Relaxed surfaces of LaY2Al3O9 (Pnma)

Miller indices refer to the conventional cell with roughly a = 5.3 Å, b = 7.5 Å, c = 15.8 Å. A slab's termination, or an adsorbate's site, needn't be the most stable one. Unless it was free, the lattice is the bulk crystal's, which may come from another functional.

A (103) slab (36 Al, 12 La, 108 O and 24 Y atoms), relaxed in r2SCAN:
180
Lattice="7.4745 0 0 0 22.4432 0 0 0 27.0452" pbc="T T F"
O 0.345 1.88 7.851
O 3.392 1.88 7.851
La 5.606 3.29 7.898
O 3.831 5.71 7.856
O 7.38 5.71 7.856
La 5.606 7.334 7.909
O 0.359 8.921 7.937
O 3.378 8.921 7.937
Y 1.869 0.187 8.319
Y 1.869 3.551 8.276
Y 1.869 7.324 8.331
Y 1.869 10.755 8.331
O 1.869 20.515 8.985
O 1.869 12.792 9.324
O 5.606 1.64 9.571
O 3.98 3.664 9.574
O 7.232 3.664 9.574
O 1.869 5.301 9.611
O 5.606 8.874 9.625
O 3.786 11.109 9.553
O 7.425 11.109 9.553
O 5.606 16.639 9.725
Al 3.768 1.76 9.804
Al 7.444 1.76 9.804
Al 3.749 5.493 9.811
Al 7.463 5.493 9.811
Al 3.786 9.228 9.776
Al 7.425 9.228 9.776
O 3.746 18.546 9.755
O 7.466 18.546 9.755
Al 0.16 20.317 9.806
Al 3.577 20.317 9.806
Al 0.018 12.981 9.879
Al 3.719 12.981 9.879
Al 0.01 16.701 9.896
Al 3.727 16.701 9.896
O 5.606 20.488 9.904
O 0.29 22.339 9.876
O 3.447 22.339 9.876
O 1.869 2.069 9.985
O 5.606 5.803 10.024
O 1.869 9.339 10.044
O 0.033 14.809 9.977
O 3.704 14.809 9.977
O 0.26 7.331 10.098
O 3.477 7.331 10.098
O 5.606 13.005 10.057
O 1.869 16.719 10.087
Y 5.606 18.538 11.205
Y 5.606 11.22 11.416
Y 5.606 14.996 11.435
La 5.606 22.233 11.47
O 3.914 1.944 11.647
O 7.298 1.944 11.647
La 5.606 3.64 11.608
Y 5.606 7.581 11.58
O 4.091 9.457 11.648
O 7.121 9.457 11.648
O 0.433 20.322 11.607
O 3.304 20.322 11.607
O 0.274 5.197 11.678
O 3.464 5.197 11.678
O 0.254 12.733 11.685
O 3.483 12.733 11.685
La 1.869 14.767 11.651
O 4.006 16.874 11.712
O 7.206 16.874 11.712
Y 1.869 7.113 11.763
La 1.869 10.988 11.798
Y 1.869 18.344 11.756
Y 1.869 3.487 11.906
Y 1.869 22.159 11.866
O 5.606 20.123 13.119
O 1.869 1.552 13.203
O 1.869 8.882 13.221
O 1.869 16.491 13.195
O 4.028 7.318 13.262
O 7.184 7.318 13.262
O 5.606 12.482 13.276
O 4.095 14.771 13.332
O 7.117 14.771 13.332
O 3.977 22.3 13.265
O 7.235 22.3 13.265
O 5.606 5.17 13.397
Al 0.018 1.689 13.532
Al 3.72 1.689 13.532
Al 0 5.445 13.523
Al 3.737 5.445 13.523
Al 3.755 9.202 13.513
Al 7.457 9.202 13.513
Al 0 16.667 13.523
Al 3.737 16.667 13.523
Al 0.029 20.363 13.487
Al 3.708 20.363 13.487
O 1.869 5.721 13.648
Al 3.766 12.971 13.558
Al 7.445 12.971 13.558
O 0.358 18.563 13.713
O 3.379 18.563 13.713
O 5.606 2.009 13.824
O 0.291 3.573 13.783
O 3.446 3.573 13.783
O 5.606 9.339 13.842
O 0.24 11.034 13.78
O 3.497 11.034 13.78
O 1.869 20.852 13.769
O 1.869 13.211 13.927
O 5.606 16.844 13.85
Y 5.606 7.404 15.139
Y 5.606 11.175 15.179
La 5.606 22.346 15.247
Y 5.606 3.778 15.282
Y 5.606 14.99 15.289
O 0.269 16.46 15.333
O 3.468 16.46 15.333
O 0.353 1.434 15.397
O 3.384 1.434 15.397
O 4.011 5.694 15.367
O 7.201 5.694 15.367
La 1.869 7.251 15.437
O 0.177 8.947 15.398
O 3.56 8.947 15.398
O 4.17 13.012 15.439
O 7.041 13.012 15.439
La 5.606 18.567 15.394
O 3.991 20.601 15.36
O 7.22 20.601 15.36
Y 1.869 3.31 15.465
La 1.869 11.101 15.575
Y 1.869 18.338 15.61
Y 1.869 22.114 15.629
Y 1.869 14.796 15.84
O 3.997 3.56 16.948
O 7.214 3.56 16.948
O 5.606 1.552 17.001
O 1.869 5.088 17.021
O 5.606 16.615 16.959
O 1.869 20.329 16.988
O 5.606 8.822 17.06
O 1.869 12.846 17.142
Al 3.747 16.633 17.149
Al 7.465 16.633 17.149
O 3.77 18.525 17.068
O 7.441 18.525 17.068
Al 0.012 5.398 17.234
Al 3.725 5.398 17.234
Al 0.031 9.131 17.241
Al 3.707 9.131 17.241
O 4.027 10.996 17.169
O 7.185 10.996 17.169
Al 3.897 13.017 17.239
Al 7.314 13.017 17.239
Al 3.756 20.353 17.167
Al 7.456 20.353 17.167
Al 0.049 1.662 17.269
Al 3.688 1.662 17.269
O 0.008 14.788 17.29
O 3.729 14.788 17.29
O 1.869 16.695 17.32
O 1.869 2.017 17.421
O 5.606 5.59 17.434
O 0.243 7.227 17.471
O 3.495 7.227 17.471
O 1.869 9.251 17.475
O 0.049 22.225 17.492
O 3.688 22.225 17.492
O 5.606 20.542 17.722
O 5.606 12.82 18.06
Y 5.606 0.135 18.714
Y 5.606 3.567 18.714
Y 5.606 10.704 18.726
Y 5.606 7.34 18.769
O 4.096 1.97 19.108
O 7.115 1.97 19.108
La 1.869 3.557 19.136
La 1.869 7.601 19.147
O 0.094 5.181 19.189
O 3.643 5.181 19.189
O 4.082 9.011 19.194
O 7.129 9.011 19.194

A (104) slab (48 Al, 16 La, 144 O and 32 Y atoms), relaxed in r2SCAN:
240
Lattice="7.4745 0 0 0 26.486 0 0 0 28.3503" pbc="T T F"
O 4.972 23.148 7.581
Al 3.768 24.297 7.995
O 3.787 26.069 7.994
O 0.332 13.099 8.052
O 3.384 13.1 8.052
O 1.706 1.326 8.181
O 2.142 23.676 8.241
Y 1.857 11.366 8.261
La 5.597 14.452 8.275
Al 3.641 1.386 8.418
O 5.7 1.357 8.482
Al 7.469 1.72 8.546
O 1.856 9.173 8.624
O 3.8 16.906 8.603
O 7.391 16.912 8.6
Y 1.859 14.712 8.708
O 3.726 3.248 8.78
O 5.565 5.224 8.813
La 5.582 18.468 8.842
O 7.436 3.427 8.892
Al 3.701 5.228 8.961
Al 7.461 5.277 9.003
O 3.694 7.089 9.108
O 7.453 7.109 9.069
O 0.321 20.145 9.112
O 3.409 20.074 9.121
O 1.855 5.202 9.154
Y 1.859 18.464 9.29
Al 3.559 8.848 9.396
Al 0.145 8.85 9.395
O 5.581 9.007 9.512
Y 1.912 21.95 9.538
Y 5.67 22.634 9.481
O 5.596 12.611 9.719
La 1.782 25.638 9.742
O 0.28 10.847 9.772
O 3.427 10.852 9.773
O 4.159 24.301 9.842
O 7.063 24.364 9.807
Al 3.752 12.712 9.968
Al 7.439 12.711 9.968
O 3.979 14.63 9.998
O 7.214 14.631 9.997
Y 5.543 26.103 9.964
O 0.133 0.933 10.185
O 3.527 0.983 10.21
O 1.858 12.996 10.19
Y 5.547 3.372 10.291
O 1.86 16.241 10.282
La 1.906 3.01 10.443
Y 5.568 6.904 10.517
Al 3.736 16.407 10.501
Al 7.459 16.412 10.495
O 5.61 19.769 10.75
O 3.967 5.143 10.791
O 7.189 5.251 10.824
O 5.6 16.696 10.754
Y 1.855 6.602 11.017
O 0.28 18.197 11.034
O 3.456 18.186 11.049
Al 3.759 20.096 11.003
Al 7.46 20.109 11.001
O 3.987 21.958 10.997
O 7.272 21.967 11.051
O 0.411 8.578 11.174
O 3.308 8.589 11.179
O 1.871 23.572 11.231
La 5.591 10.522 11.325
O 1.875 20.235 11.252
Al 3.741 23.804 11.603
Al 7.456 23.827 11.593
Y 1.856 10.384 11.685
O 3.905 12.63 11.816
O 7.29 12.632 11.815
O 5.58 0.696 11.908
O 7.129 2.867 12.024
La 5.598 14.32 12.011
O 5.599 23.858 12.001
Al 3.702 0.999 12.098
Al 7.459 1.006 12.09
O 4.033 2.861 12.062
O 0.177 25.598 12.112
O 3.544 25.587 12.094
O 1.847 4.575 12.233
Y 1.859 14.112 12.307
O 0.26 15.847 12.308
O 3.46 15.839 12.309
O 1.844 1.269 12.405
Y 5.602 18.233 12.54
Al 3.705 4.674 12.571
Al 7.463 4.678 12.558
O 5.596 8.168 12.651
Y 1.864 17.724 12.671
O 5.581 4.789 12.887
O 7.119 20.045 12.893
O 4.088 20.055 12.892
O 3.384 6.534 13.015
Al 0.018 8.383 13.049
Al 3.7 8.379 13.046
Y 5.606 21.836 13.032
O 0.33 6.542 13.059
O 3.959 10.322 13.106
O 7.233 10.321 13.095
La 1.851 21.57 13.222
O 1.86 8.781 13.345
O 1.86 11.985 13.3
O 3.497 23.239 13.409
O 0.228 23.268 13.421
Al 0.003 12.095 13.645
Al 3.719 12.099 13.644
Y 5.594 25.586 13.618
La 1.863 25.277 13.757
Y 5.585 2.703 13.926
O 4.004 0.989 13.995
O 7.153 0.989 13.986
O 5.599 12.371 13.978
O 5.598 15.551 14.019
O 0.296 13.926 14.166
O 3.427 13.926 14.164
Al 3.73 15.816 14.175
Al 7.467 15.818 14.175
O 4.033 17.708 14.184
O 7.164 17.708 14.186
O 1.861 16.083 14.332
Y 1.848 2.445 14.425
O 0.267 4.159 14.356
O 3.416 4.159 14.365
O 1.862 19.263 14.372
La 5.6 6.357 14.593
Y 1.857 6.048 14.732
Al 3.74 19.538 14.705
Al 7.456 19.535 14.706
O 3.965 8.366 14.929
O 7.234 8.395 14.942
O 5.597 22.853 15.005
La 5.588 10.063 15.128
O 5.598 19.648 15.05
O 0.222 21.312 15.244
Y 1.868 9.797 15.318
O 3.496 21.312 15.255
Al 3.755 23.251 15.301
Al 7.437 23.254 15.304
O 4.067 25.092 15.292
O 7.121 25.1 15.335
O 1.844 0.359 15.463
O 0.35 11.579 15.458
O 3.382 11.588 15.457
Y 5.601 13.91 15.679
O 1.859 23.465 15.699
Al 3.726 0.47 15.792
Al 7.443 0.474 15.78
Y 1.865 13.401 15.81
O 5.581 3.879 15.946
O 3.997 15.787 16.042
O 7.198 15.794 16.041
Y 5.596 17.521 16.043
O 5.584 0.573 16.117
O 3.914 6.036 16.239
O 0.296 2.287 16.289
O 3.391 2.281 16.326
Al 3.722 4.142 16.261
Al 7.439 4.149 16.252
O 7.281 6.047 16.256
O 1.862 7.776 16.349
La 1.861 17.314 16.339
O 1.843 4.452 16.442
O 0.168 19.004 16.535
O 3.553 19.002 16.535
Al 0.004 7.83 16.747
Y 5.593 21.25 16.665
Al 3.719 7.807 16.758
La 1.854 21.112 17.025
O 5.608 8.061 17.119
O 5.612 11.399 17.098
O 7.045 23.045 17.171
O 4.148 23.056 17.177
O 3.535 9.667 17.299
Al 0.022 11.538 17.348
Al 3.723 11.525 17.35
O 4.018 13.436 17.316
O 7.193 13.448 17.301
Y 5.592 25.032 17.333
O 0.25 9.676 17.354
O 3.452 26.382 17.526
O 0.23 0.005 17.559
O 1.872 11.865 17.601
O 1.862 14.938 17.597
Al 7.474 15.226 17.85
Y 1.831 24.73 17.833
La 5.644 2.137 17.907
Al 3.721 15.222 17.856
Y 1.81 1.776 18.059
O 7.264 4.165 18.141
O 5.597 15.393 18.069
O 3.87 4.215 18.165
O 5.595 18.638 18.161
Y 1.805 5.531 18.386
O 0.242 17.004 18.352
O 3.477 17.003 18.353
Al 0.014 18.922 18.383
Al 3.702 18.922 18.382
O 0.422 7.332 18.508
O 3.326 7.27 18.543
La 5.519 5.995 18.608
O 1.858 19.023 18.632
O 4.018 20.786 18.579
O 7.165 20.782 18.577
Y 5.649 9.684 18.813
O 1.843 22.626 18.839
Y 1.932 8.999 18.869
Al 3.883 22.783 18.956
Al 7.296 22.786 18.954
Y 5.596 13.17 19.06
O 4.059 11.489 19.239
O 7.147 11.56 19.229
O 7.431 24.544 19.242
O 5.593 26.432 19.196
O 3.716 24.525 19.281
Al 3.723 26.357 19.347
Al 7.438 26.406 19.389
O 3.699 1.721 19.459
La 1.845 13.165 19.508
O 1.828 26.41 19.537
O 7.463 1.899 19.571
Y 5.596 16.921 19.642
O 0.062 14.727 19.747
O 5.593 22.461 19.726
Al 3.732 3.428 19.804
O 3.653 14.722 19.75
O 1.963 3.79 19.868
Al 7.378 3.761 19.932
O 5.879 7.958 20.109
La 1.86 17.181 20.075
Y 5.595 20.268 20.089
O 5.443 3.822 20.169
O 4.069 18.535 20.298
O 7.121 18.533 20.299
O 0.049 5.565 20.357
Al 0.031 7.337 20.356
O 1.235 8.486 20.769

A (122) slab (48 Al, 16 La, 144 O and 32 Y atoms), relaxed in r2SCAN with the first 101 atoms held:
240
Lattice="12.9962 0 0 -4.2988 16.9341 0 0 0 28.514" pbc="T T F"
O 1.043 10.518 11.898
O 5.597 7.277 11.979
O 5.405 14.056 12.037
O 1.005 13.222 12.141
O 3.206 15.683 12.138
Al 4.233 5.945 12.188
Al 10.767 5.926 12.237
La 7.608 6 12.156
Y 0.827 5.879 12.322
O 2.832 4.673 12.352
O -1.202 14.753 12.389
O 7.478 1.42 12.489
Y 5.546 2.928 12.521
O 9.62 11.083 12.607
Al 2.099 2.947 12.678
Al 8.598 2.947 12.678
O 5.006 9.805 12.7
O 3.276 11.745 12.748
O 7.89 13.023 12.655
Y 11.649 2.967 12.834
O 9.717 4.474 12.866
Y 3.372 0.016 13.033
O 1.367 1.221 13.003
O 1.102 8.075 12.966
Al 2.129 16.903 13.118
O 9.691 7.146 13.217
O -1.105 9.607 13.214
La 5.288 16.829 13.199
Al 8.664 16.884 13.167
O 7.491 8.773 13.318
O 7.3 15.552 13.376
O 5.317 5.021 13.505
O 3.422 7.028 13.522
O -1.142 12.311 13.457
Y -3.102 13.894 13.489
Al -0.045 13.871 13.584
Al 6.489 13.853 13.632
O 0.675 3.76 13.675
O -1.072 5.774 13.714
La 3.114 13.872 13.693
O 1.031 15.434 13.681
O 9.749 2.104 13.932
O 5.699 12.135 13.912
Y 7.721 10.983 14
O 5.331 1.208 14.076
O 7.516 3.583 14.13
Al -2.224 10.862 14.103
Al 4.274 10.862 14.103
Y 0.827 10.742 14.206
O 3.097 2.687 14.274
O 2.849 9.59 14.294
O 12.172 1.031 14.531
O 7.516 6.291 14.525
La 5.434 7.853 14.513
O -3.376 15.951 14.492
Al 2.058 7.872 14.574
Al 8.593 7.853 14.622
Y -1.347 7.831 14.717
O 9.69 9.414 14.749
O 5.125 14.697 14.684
O 3.231 16.704 14.702
O 1.248 6.173 14.83
O 1.057 12.952 14.888
Al -0.116 4.841 15.039
La 3.259 4.896 15.007
O 9.652 12.118 14.992
O -1.143 14.579 14.989
Al 6.419 4.822 15.088
O 11.479 3.57 15.203
Y 9.475 4.775 15.173
O 7.446 13.649 15.24
O 3.129 0.316 15.34
Y 1.198 1.824 15.372
Al 4.249 1.843 15.529
Al 10.747 1.843 15.529
O 5.272 9.98 15.458
O 3.542 11.919 15.506
O 0.657 8.702 15.551
O -1.073 10.641 15.599
Y 7.3 1.863 15.685
O 5.368 3.371 15.717
O 9.749 6.972 15.817
O 10.015 0.117 15.854
Y 7.72 15.846 15.884
La 0.94 15.725 16.05
Al -2.22 15.799 15.969
Al 4.315 15.78 16.018
O 5.342 6.042 16.068
O 7.543 8.503 16.065
O 3.142 7.669 16.169
O 2.951 14.448 16.227
O 7.505 11.207 16.308
Y 5.546 12.79 16.34
O 0.968 3.917 16.356
O -0.926 5.924 16.373
Al 8.602 12.768 16.435
O 9.322 2.656 16.526
Al 2.141 12.749 16.483
La -1.235 12.768 16.544
O -3.318 14.33 16.532
O 7.575 4.67 16.565
O -1.061 9.606 7.885
O 7.121 7.971 8.298
O 5.335 10.913 8.412
O 3.467 5.914 8.635
O 3.052 8.618 8.598
O 11.623 4.859 8.715
La 0.977 10.181 8.709
O 7.99 2.928 9.026
Al -2.345 9.852 9.023
Y 7.17 10.06 9.038
O 9.818 8.255 9.069
Al 4.19 9.861 9.128
O 3.041 2.093 9.192
La -1.118 7.002 9.221
Al 8.334 7.168 9.349
O 7.263 5.594 9.436
Y 5.329 6.877 9.395
Al 2.316 7.07 9.449
O 7.749 16.831 9.464
O 2.924 15.896 9.566
Y 9.819 3.916 9.728
O 9.337 10.852 9.678
O 11.763 2.538 9.79
O 1.042 5.575 9.803
O 0.957 12.097 9.79
Al 6.686 3.885 9.864
Al -0.244 4.101 9.948
Y 3.039 4.137 9.92
O -0.8 14.128 9.885
La 0.983 1.01 10.112
O 5.66 2.326 10.125
O 0.943 8.239 10.115
O 7.222 12.703 10.069
Y 7.577 1.023 10.23
O 5.355 9.02 10.17
Al 10.958 0.978 10.42
Al 4.131 1.236 10.353
O 3.257 10.716 10.355
O 9.65 6.072 10.548
O -1.224 9.954 10.484
Y 1.175 14.855 10.513
O -1.327 16.687 10.492
O 5.344 16.481 10.626
O 5.089 4.85 10.749
O 3.281 13.435 10.655
La 7.477 14.864 10.724
Al 4.077 15.061 10.732
O 7.748 8.051 10.802
Al -2.027 14.981 10.841
O 1.083 3.244 10.96
O 3.222 6.977 10.977
Al 8.592 12.007 11.117
Y -0.909 12.23 11.101
O -3.043 13.337 11.055
O 9.66 2.17 11.2
Al 2.162 11.982 11.199
Y 5.265 11.969 11.264
O -1.094 4.745 11.391
O 7.21 10.586 11.413
O 5.286 0.125 11.501
O 7.477 3.772 11.484
O -1.15 7.413 11.588
Al -0.079 8.989 11.743
La 9.724 8.979 11.725
O -3.513 15.838 11.674
O 3.537 2.141 11.807
Al 6.373 8.95 11.752
O 11.852 0.868 11.979
Y 3.011 9.014 11.955
O 5.394 1.016 16.699
O 0.948 0.047 16.81
Y 3.35 9.843 16.82
O 1.322 11.064 16.793
Al -0.065 9.728 16.922
Al 6.432 9.8 16.948
O 3.183 2.535 16.996
Y 9.475 9.664 16.964
O -1.53 8.567 17.126
O 5.3 14.815 17.221
O 11.772 1.6 17.316
Y 7.374 6.676 17.429
O 3.264 5.122 17.546
La 1.056 6.585 17.494
Al 10.679 6.742 17.499
O 0.808 13.616 17.45
O 3.451 16.921 17.459
Al 4.306 6.751 17.616
O 5.425 8.33 17.6
O 9.767 5.088 17.72
O 5.239 11.004 17.739
O 9.756 11.825 17.682
O -1.097 15.58 17.668
Al 1.932 3.682 17.834
Al 8.723 3.568 17.919
Y 5.215 3.791 17.98
O 7.523 13.494 18.021
O 7.169 2.533 18.096
O 0.97 8.854 18.186
O 3.143 12.615 18.15
Al 0.098 0.667 18.278
Y 9.813 0.728 18.289
Al 6.173 0.916 18.329
La 11.849 3.91 18.318
O 9.252 7.691 18.333
O 7.499 16.15 18.385
Y 3.023 0.819 18.518
O 1.139 2.17 18.484
O 7.578 9.722 18.477
O -0.821 10.82 18.555
O 5.654 5.932 18.657
Al 6.221 14.741 18.732
O 1.271 16.134 18.741
Y 3.27 14.804 18.837
O 0.952 4.752 18.859
O -1.163 6.647 18.911
Al 0.183 14.589 18.862
La -3.308 14.637 18.991
O 9.805 2.758 19.109
O 3.332 7.692 19.069
O -1.205 13.321 19.138
O 4.855 1.873 19.16
Al 4.389 11.633 19.194
Y 1.159 11.859 19.154
O 2.949 10.422 19.304
Al -2.353 11.661 19.288
O 5.353 13.214 19.473
O -3.066 16.798 19.504
Y -0.948 8.677 19.594
Al 8.64 8.749 19.598
Al 2.112 8.88 19.587
O 5.081 15.884 19.568
La 7.363 11.773 19.719
O 10.019 9.887 19.784
Y 5.505 8.547 19.85
O 1.41 13.829 19.958
O 9.455 12.595 20.262
O 5.384 10.633 20.365
O 7.424 8.116 20.603
O 0.835 9.047 20.732

A (130) slab (60 Al, 20 La, 180 O and 40 Y atoms), relaxed in r2SCAN:
300
Lattice="15.7916 0 0 0 17.6122 0 0 0 28.7334" pbc="T T F"
O 5.352 17.2 7.524
Al 5.314 1.058 8.416
O 3.993 2.159 8.747
O 4.491 10.903 8.723
O 6.92 1.785 8.795
La 10.502 15.257 8.755
O 8.341 15.558 8.844
O 13.584 15.496 8.86
Y 4.883 15.65 8.869
O 2.603 15.776 8.907
O 14.966 10.85 8.965
O 1.395 1.96 9.112
O 9.624 10.82 9.062
Y 15.783 15.269 9.121
O 11.974 13.185 9.305
O 1.345 13.32 9.33
Al 5.329 12.233 9.434
O 6.819 13.12 9.418
Al 2.647 3.242 9.45
Al 7.625 3.249 9.565
O 8.948 4.391 9.586
Al 10.59 12.15 9.621
Al 0.032 12.197 9.609
La 5.215 8.946 9.714
O 10.251 0.034 9.789
Y 2.501 0.261 9.791
O 4.092 13.46 9.847
O 3.698 4.613 9.935
O 2.16 9.016 9.947
O 7.42 9.135 9.92
O 12.769 9.181 9.917
O 15.602 17.422 9.875
La 13.293 17.553 9.93
O 4.905 0.167 9.998
O 1.051 4.286 10.042
O 11.552 4.349 9.958
Y 15.787 9.083 9.992
Y 7.974 17.46 9.993
Y 10.592 9.039 10.066
O 9.446 13.401 10.137
O 14.659 13.37 10.207
O 6.28 4.105 10.28
Al 10.24 5.522 10.345
Al 7.843 14.425 10.298
Al 13.101 14.389 10.391
Al 2.557 14.487 10.353
O 14.805 7.013 10.463
Al 5.086 5.519 10.611
O 9.342 7.117 10.551
O 6.409 15.673 10.568
La 10.593 2.441 10.731
Al 0.229 5.716 10.652
O 11.625 15.538 10.702
O 4.16 7.114 10.833
Y 7.98 11.205 10.769
Y 13.317 11.236 10.849
La 2.819 11.263 10.792
Y 0.119 2.297 10.912
O 13.669 2.347 10.909
O 8.227 2.349 10.998
O 11.858 6.773 10.996
O 11.113 11.241 11.041
O 5.659 11.291 10.982
O 1.054 15.419 10.997
O 6.617 6.54 11.102
O 0.502 11.268 11.064
Y 5.106 2.341 11.161
O 2.892 2.512 11.17
O 3.848 15.683 11.203
Al 7.826 7.986 11.309
Al 13.154 8.069 11.335
O 1.525 6.596 11.405
O 9.025 15.742 11.38
O 14.256 15.678 11.425
Al 2.661 8.042 11.482
Al 5.285 16.876 11.612
Al 10.559 16.88 11.603
La 13.029 4.803 11.743
Al 0.008 16.843 11.698
O 1.468 0.419 11.788
O 12.066 0.353 11.834
O 14.458 9.497 11.831
O 6.761 0.38 11.86
O 3.847 9.485 11.93
O 9.127 9.51 11.861
O 2.34 13.504 12.028
O 12.719 13.472 11.982
O 7.569 13.59 12.009
Y 2.592 4.683 12.113
Y 7.728 4.773 12.088
O 9.987 4.887 12.076
O 15.4 4.908 12.126
La 5.251 13.77 12.172
O 4.814 4.944 12.325
O 6.429 8.953 12.327
O 11.732 9.074 12.286
Y 10.47 13.912 12.271
O 4.085 0.503 12.435
O 9.404 0.471 12.447
O 1.2 8.958 12.397
Y 15.751 13.861 12.378
O 14.678 0.478 12.49
Al 7.924 1.646 12.695
Al 13.201 1.69 12.666
Al 5.291 10.405 12.667
Al 0.098 10.453 12.71
Al 10.544 10.524 12.683
Al 2.564 1.632 12.784
O 11.676 2.83 12.779
O 9.391 11.973 12.932
O 1.101 2.821 12.993
O 6.436 2.851 12.955
O 14.654 11.901 13.045
Y 5.315 7.14 13.128
O 8.157 7.217 13.135
La 10.504 7.177 13.076
O 13.605 7.261 13.084
O 4.146 11.844 13.11
Y 0.101 7.122 13.247
O 5.673 15.998 13.228
O 10.961 15.987 13.203
O 0.305 16.009 13.334
La 2.653 16.12 13.273
Y 7.972 16.26 13.348
O 3.105 7.348 13.365
O 6.748 11.328 13.416
Y 13.226 16.299 13.406
O 1.506 11.342 13.543
O 11.96 11.431 13.505
O 3.817 2.875 13.572
O 9.061 2.871 13.562
O 14.305 2.869 13.629
Al 7.895 12.797 13.68
Al 13.14 12.861 13.722
Al 10.536 4.05 13.757
Al 15.738 4.071 13.815
Al 2.666 12.766 13.777
O 11.971 5.25 13.889
Al 5.248 4.084 13.955
O 1.448 5.263 14.028
O 6.739 5.196 14.063
Y 7.784 9.401 14.173
La 13.172 9.554 14.227
O 14.293 14.349 14.166
O 9.03 14.352 14.209
O 7.602 0.794 14.338
O 12.776 0.831 14.325
Y 2.615 9.438 14.285
O 10.06 9.7 14.343
O 3.788 14.253 14.256
O 2.164 0.802 14.39
Y 10.511 1.065 14.448
O 4.88 9.672 14.409
O 15.498 9.709 14.395
La 5.276 0.949 14.507
O 1.134 13.763 14.525
O 11.684 13.862 14.477
Y 15.68 1.102 14.561
O 6.398 13.766 14.568
O 9.344 5.239 14.705
O 14.634 5.306 14.671
O 4.075 5.253 14.845
Al 13.144 6.419 14.778
Al 7.842 6.431 14.919
Al 2.64 6.453 14.976
Al 5.244 15.254 15.012
Al 10.561 15.349 14.957
O 6.409 7.633 15.105
Al 0 15.318 15.053
O 1.166 7.632 15.172
O 11.713 7.628 15.161
O 4.064 16.684 15.228
O 9.402 16.773 15.19
Y 5.33 11.816 15.327
O 14.644 16.787 15.317
O 11 3.155 15.368
Y 0.076 11.855 15.386
O 8.201 12.106 15.399
Y 7.997 3.381 15.486
La 10.549 11.994 15.46
O 3.065 12.128 15.531
O 13.568 12.117 15.506
O 5.71 3.241 15.649
O 0.261 3.286 15.599
Y 13.21 3.363 15.605
O 12.041 16.271 15.624
La 2.608 3.326 15.658
O 8.996 7.682 15.74
O 6.758 16.213 15.689
O 14.332 7.652 15.779
O 1.495 16.141 15.802
Al 10.46 8.871 15.95
Al 7.994 0.05 16.023
O 3.78 7.673 15.954
Al 0.028 8.856 16.038
Al 13.187 0.098 16.066
Al 5.305 8.812 16.067
Al 2.648 17.591 16.05
O 6.782 10.025 16.243
O 9.096 1.544 16.336
O 1.508 10.032 16.286
O 11.981 10 16.298
O 3.836 1.429 16.448
O 14.325 1.55 16.406
O 12.71 5.558 16.408
Y 7.855 14.254 16.355
Y 2.574 14.203 16.463
O 7.504 5.595 16.608
Y 15.624 5.73 16.646
Y 10.488 5.82 16.621
La 13.147 14.345 16.562
O 2.091 5.616 16.658
O 15.465 14.525 16.725
O 10.236 14.61 16.706
O 11.743 1.018 16.803
O 4.823 14.643 16.752
O 1.231 0.993 16.872
O 6.562 1.006 16.902
O 4.171 10.15 16.899
O 9.364 10.084 16.945
O 14.657 10.122 16.874
La 5.133 5.7 16.99
Al 7.904 11.272 17.036
Al 2.664 11.235 17.13
Al 13.18 11.239 17.121
Al 10.557 2.461 17.252
O 9.421 3.907 17.328
O 6.36 12.437 17.309
Al 5.259 2.434 17.398
Al 15.722 2.517 17.424
O 1.13 12.372 17.353
O 11.744 12.432 17.531
O 14.513 3.963 17.632
O 10.788 7.991 17.563
Y 13.002 8.161 17.572
O 3.962 3.729 17.737
O 0.331 8.153 17.736
O 8.95 12.696 17.736
O 8.398 16.847 17.669
O 3.217 16.874 17.693
O 5.773 8.155 17.825
Y 8.015 8.205 17.822
O 13.554 16.823 17.752
O 12.056 3.388 17.9
Y 5.421 16.879 17.884
La 10.715 16.852 17.942
La 2.697 8.061 18.003
O 3.729 12.577 18.031
Y 0.084 16.909 17.965
Al 8.125 4.787 18.082
Al 12.981 4.983 18.123
O 1.446 3.386 18.182
O 14.305 12.442 18.165
O 6.909 3.489 18.271
Al 5.205 13.726 18.343
Al 2.344 4.981 18.388
Al 10.453 13.628 18.38
Al 15.739 13.69 18.436
O 14.176 6.397 18.453
O 6.763 14.745 18.526
O 1.551 14.713 18.597
Y 7.891 1.42 18.741
Y 2.696 1.463 18.667
O 8.947 6.217 18.692
O 12.8 10.335 18.735
Y 0.078 10.655 18.74
O 4.873 1.322 18.816
O 15.316 1.368 18.814
O 10.056 1.486 18.786
O 11.594 5.889 18.798
O 3.656 6.153 18.776
La 5.397 10.562 18.803
Y 10.397 10.241 18.943
O 2.355 10.469 18.945
O 7.706 10.693 18.859
O 11.988 14.654 18.886
La 13.111 1.556 19.019
O 1.052 6.112 19.147
Al 7.927 15.918 19.125
Al 2.694 15.965 19.112
Al 15.52 7.254 19.168
Al 10.543 7.261 19.283
O 14.715 14.995 19.315
Al 13.225 15.882 19.299
O 9.241 14.795 19.403
O 4.078 14.93 19.428
O 9.291 8.543 19.622
Y 7.887 12.846 19.613
O 1.728 17.295 19.672
O 10.499 12.339 19.826
O 7.07 17.265 19.768
O 14.816 8.718 19.938
Y 12.779 12.465 19.865
O 0.445 12.556 19.889
O 5.688 12.619 19.874
O 11.889 8.343 19.987
La 2.606 12.858 19.978
O 12.386 17.212 20.01
Al 13.21 9.445 20.317
O 13.248 10.915 21.209
